Relaxed structures from a DFT study of an interstitial N2 molecule in amorphous InGaZnO4 of low density (5.53 g/cm³)

They can include metastable forms and reference structures, such as a clean host or a free molecule. Learned potentials proposed many of the starting structures, and made any amorphous part.

A periodic cell (Ga24In24N2O96Zn24), relaxed in r2SCAN:
170
Lattice="13.1141 0 0 0 13.1141 0 0 0 13.1141" pbc="T T T"
Ga 7.288 3.43 0.02
O 5.505 3.032 0.305
In 9.461 6.293 0.358
O 11.859 9.825 0.397
O 12.001 0.42 0.506
O 11.524 6.038 0.471
O 7.861 1.683 0.592
Zn 0.673 10.066 0.62
O 2.13 2.276 0.726
O 3.56 5.318 0.653
Zn 1.936 4.18 0.864
O 6.08 12.203 0.887
O 3.8 8.294 1.042
O 6.582 9.225 0.992
O 8.207 4.644 1.064
Ga 4.799 9.904 1.053
In 7.75 11.012 1.092
O 2.291 12.297 1.309
O 6.141 6.502 1.695
Ga 4.318 6.672 1.662
Ga 2.62 0.914 1.838
O 9.791 0.467 1.939
O 4.461 1.075 2.079
Zn 4.717 3.098 2.073
O 9.364 7.548 2.115
In 10.805 9.13 2.061
O 9.466 10.655 2.147
Zn 12.335 5.82 2.247
Ga 11.609 0.677 2.288
Ga 8.361 1.533 2.384
O 1.284 9.78 2.423
O 0.869 4.639 2.47
O 12.378 7.734 2.544
O 4.299 10.754 2.637
Ga 2.482 11.13 2.743
O 11.78 2.454 2.824
Ga 7.622 4.549 2.883
In 7.353 7.776 2.922
In 5.471 12.588 2.965
O 8.883 3.103 3.222
O 1.645 1.269 3.316
Zn 0.512 2.771 3.321
O 6.078 3.726 3.308
O 3.402 6.523 3.276
O 7.009 11.19 3.255
O 7.128 0.805 3.515
O 3.367 3.657 3.5
Ga 2.28 5.107 3.609
Ga 0.175 8.922 3.609
O 12.344 12.812 3.606
Ga 10.588 3.421 3.82
O 11.221 5.159 3.799
Zn 9.903 6.613 3.803
O 8.055 5.979 3.901
O 5.55 8.262 3.886
O 11.712 9.895 3.945
Zn 8.816 10.94 3.97
O 2.081 11.623 4.439
O 8.104 9.101 4.476
Ga 4.493 7.053 4.671
In 6.079 10.058 4.738
Ga 11.568 11.558 4.698
In 0.946 0.188 4.979
In 4.828 3.607 5.036
O 9.859 11.928 5.219
Ga 6.773 1.119 5.266
O 4.951 1.55 5.345
O 1.672 5.495 5.29
O 0.519 8.254 5.271
O 5.009 11.826 5.282
O 0.314 2.185 5.389
O 5.151 5.618 5.629
O 10.386 7.276 5.57
O 10.483 3.293 5.675
O 3.453 8.026 5.809
Ga 1.815 7.216 6.034
Zn 3.145 11.607 5.982
O 7.17 2.729 6.121
Zn 8.851 8.417 6.098
O 12.75 11.937 6.077
Zn 1.357 3.711 6.175
In 11.056 5.33 6.307
Zn 11.986 8.184 6.338
O 7.356 12.964 6.49
Zn 3.606 1.306 6.75
O 3.14 3.255 6.757
O 6.046 9.714 6.812
O 2.151 0.104 6.889
In 12.019 2.153 6.935
O 12.727 4.159 7.043
In 8.908 2.944 7.191
In 9.227 12.346 7.223
Zn 4.372 8.852 7.303
O 7.679 7.32 7.382
O 8.952 10.019 7.352
In 5.717 11.908 7.412
In 5.949 5.979 7.486
O 10.166 1.334 7.564
O 9.437 4.896 7.644
O 3.616 10.622 7.596
Zn 6.118 2.133 7.737
O 11.944 6.673 7.7
Ga 12.602 11.168 7.721
O 1.626 7.077 7.816
O 11.966 9.437 7.754
Zn 0.365 5.601 8.142
O 4.977 0.665 8.152
O 5.419 3.987 8.194
O 10.98 11.827 8.382
In 7.313 9.393 8.483
O 12.671 1.126 8.634
Ga 8.704 6.266 8.576
O 4.719 7.348 8.574
Zn 10.359 9.922 8.769
O 7.595 2.642 8.94
In 3.404 3.752 8.854
O 0.846 11.347 8.952
In 1.464 0.411 9.148
Ga 2.666 10.793 9.134
O 1.565 4.603 9.245
Zn 2.808 7.436 9.222
O 6.498 11.182 9.196
O 8.722 13.042 9.341
O 7.078 5.686 9.38
Zn 11.767 7.588 9.395
In 10.854 0.45 9.618
O 9.759 7.287 9.619
O 2.954 1.923 9.718
Ga 6.458 4.016 9.951
O 2.482 9.227 10.092
O 3.091 12.279 10.054
Zn 4.64 0.403 10.154
Zn 5.848 7.092 10.263
O 7.1 8.485 10.287
O 9.21 9.994 10.33
Ga 8.006 1.499 10.394
N 10.794 4.052 10.447
Zn 7.873 11.696 10.511
O 4.663 4.356 10.634
O 12.023 9.131 10.64
O 12.752 6.372 10.747
Zn 0.662 9.868 10.833
Ga 1.155 5.408 10.851
O 6.503 0.577 11.046
O 2.641 6.57 11.003
Ga 8.78 8.102 11.017
O 0.779 0.88 11.193
O 9.731 1.521 11.174
O 7.466 3.319 11.329
N 10.271 4.566 11.256
O 11.384 12.318 11.347
In 2.373 2.082 11.777
Ga 3.884 5.402 11.933
O 4.948 7.033 11.94
In 10.611 10.378 11.875
O 1.933 4.198 11.998
O 3.87 0.604 12.123
O 7.966 6.742 12.123
In 3.117 8.445 12.134
O 0.981 11.322 12.202
Ga 12.976 12.808 12.216
Zn 2.945 11.972 12.335
In 12.228 7.678 12.395
O 10.066 8.256 12.404
O 1.053 8.534 12.533
O 8.818 11.682 12.458
O 3.974 10.345 12.566
In 9.892 0.377 12.892
In 5.727 0.906 13.063
Zn 6.494 7.46 13.101

A periodic cell (Ga24In24N2O96Zn24), relaxed in HSE06:
170
Lattice="13.1141 0 0 0 13.1141 0 0 0 13.1141" pbc="T T T"
Ga 7.344 3.411 0.024
O 5.581 2.97 0.357
O 11.505 6.062 0.449
In 9.452 6.312 0.371
O 11.839 9.848 0.403
O 11.962 0.432 0.489
O 7.968 1.688 0.575
O 3.585 5.304 0.624
Zn 0.65 10.072 0.629
O 2.164 2.27 0.721
Zn 1.95 4.171 0.848
O 6.55 9.269 0.943
O 6.149 12.283 0.898
O 3.777 8.266 1.03
O 8.212 4.652 1.075
Ga 4.766 9.869 1.054
In 7.745 11.009 1.075
O 2.271 12.308 1.316
Ga 4.326 6.655 1.645
O 6.149 6.547 1.686
Ga 2.605 0.915 1.857
O 9.79 0.42 1.964
In 10.795 9.126 2.047
O 4.43 1.05 2.138
Zn 4.756 3.033 2.115
O 9.355 7.547 2.127
O 9.428 10.61 2.14
Zn 12.335 5.823 2.215
Ga 11.6 0.666 2.283
Ga 8.382 1.509 2.388
O 1.28 9.788 2.432
O 0.886 4.642 2.454
O 12.369 7.741 2.525
O 4.29 10.77 2.607
Ga 2.474 11.14 2.742
O 11.757 2.435 2.836
Ga 7.64 4.526 2.896
In 5.489 12.581 2.937
In 7.36 7.745 2.96
O 8.887 3.083 3.224
O 1.609 1.281 3.314
Zn 0.483 2.78 3.306
O 6.077 3.752 3.335
O 3.432 6.496 3.264
O 6.994 11.181 3.263
O 7.119 0.818 3.509
O 3.369 3.651 3.519
Ga 2.288 5.101 3.599
Ga 0.16 8.92 3.596
O 12.344 12.806 3.596
O 11.217 5.15 3.73
Ga 10.586 3.429 3.826
Zn 9.917 6.595 3.812
O 8.066 5.96 3.904
O 5.559 8.263 3.896
O 11.704 9.897 3.922
Zn 8.812 10.919 3.961
O 2.096 11.658 4.429
O 8.094 9.085 4.488
Ga 4.497 7.049 4.663
In 6.08 10.058 4.745
Ga 11.569 11.555 4.685
In 0.936 0.194 4.975
In 4.814 3.627 5.044
O 9.862 11.907 5.213
Ga 6.792 1.133 5.264
O 1.677 5.494 5.275
O 0.509 8.239 5.25
O 5.013 11.816 5.306
O 4.985 1.597 5.407
O 0.298 2.18 5.406
O 5.148 5.625 5.644
O 10.389 7.243 5.591
O 10.486 3.344 5.686
O 3.447 8.019 5.785
Ga 1.813 7.216 6.014
Zn 3.14 11.62 5.988
O 7.223 2.719 6.128
Zn 8.843 8.391 6.106
O 12.756 11.924 6.057
Zn 1.355 3.71 6.168
In 11.042 5.331 6.374
Zn 11.997 8.174 6.352
O 7.367 12.959 6.473
Zn 3.601 1.316 6.771
O 3.13 3.262 6.778
O 6.037 9.703 6.807
O 2.145 0.116 6.879
In 12.028 2.168 6.955
O 12.73 4.164 7.059
In 8.923 2.951 7.213
In 9.234 12.357 7.2
Zn 4.354 8.854 7.283
O 7.666 7.288 7.386
O 8.943 10.005 7.352
In 5.73 11.919 7.397
O 10.181 1.351 7.548
In 5.928 5.979 7.502
O 3.591 10.61 7.596
Zn 6.119 2.149 7.717
O 9.448 4.884 7.71
O 11.957 6.676 7.715
O 11.955 9.449 7.745
Ga 12.595 11.171 7.704
O 1.635 7.091 7.794
Zn 0.388 5.611 8.138
O 4.989 0.664 8.15
O 5.407 3.994 8.206
O 10.972 11.841 8.349
In 7.303 9.398 8.462
O 12.664 1.128 8.644
Ga 8.68 6.261 8.604
O 4.703 7.352 8.568
Zn 10.351 9.94 8.759
O 7.586 2.649 8.943
In 3.402 3.739 8.865
O 0.834 11.358 8.935
Ga 2.644 10.792 9.126
In 1.448 0.408 9.158
O 1.602 4.644 9.249
Zn 2.789 7.437 9.228
O 6.503 11.184 9.167
O 8.728 13.048 9.311
O 7.055 5.686 9.393
Zn 11.755 7.57 9.416
In 10.852 0.437 9.611
O 9.75 7.284 9.624
O 2.928 1.924 9.719
Ga 6.454 4.014 9.96
O 3.068 12.278 10.04
Zn 4.625 0.389 10.137
O 2.461 9.232 10.096
Zn 5.845 7.128 10.248
O 7.123 8.492 10.258
O 9.221 10.008 10.338
Ga 8.011 1.498 10.375
N 10.929 3.996 10.518
Zn 7.893 11.691 10.479
O 4.66 4.344 10.649
O 12.015 9.131 10.645
O 12.764 6.378 10.757
Zn 0.647 9.881 10.847
Ga 1.154 5.4 10.864
O 6.513 0.577 11.028
O 2.635 6.574 11.024
Ga 8.793 8.119 11.015
O 0.779 0.877 11.201
O 9.728 1.497 11.155
O 7.463 3.316 11.332
N 10.344 4.491 11.289
O 11.391 12.308 11.317
In 2.364 2.071 11.778
Ga 3.908 5.434 11.917
O 4.948 7.06 11.924
In 10.612 10.394 11.879
O 1.885 4.171 11.997
O 3.878 0.604 12.108
O 7.979 6.775 12.134
In 3.084 8.452 12.136
O 0.959 11.335 12.212
Ga 12.951 12.816 12.21
In 12.215 7.688 12.384
O 10.069 8.278 12.407
Zn 2.928 11.978 12.354
O 1.032 8.54 12.541
O 8.834 11.692 12.466
O 3.939 10.337 12.581
In 9.855 0.402 12.904
In 5.744 0.907 13.011
Zn 6.495 7.497 13.091
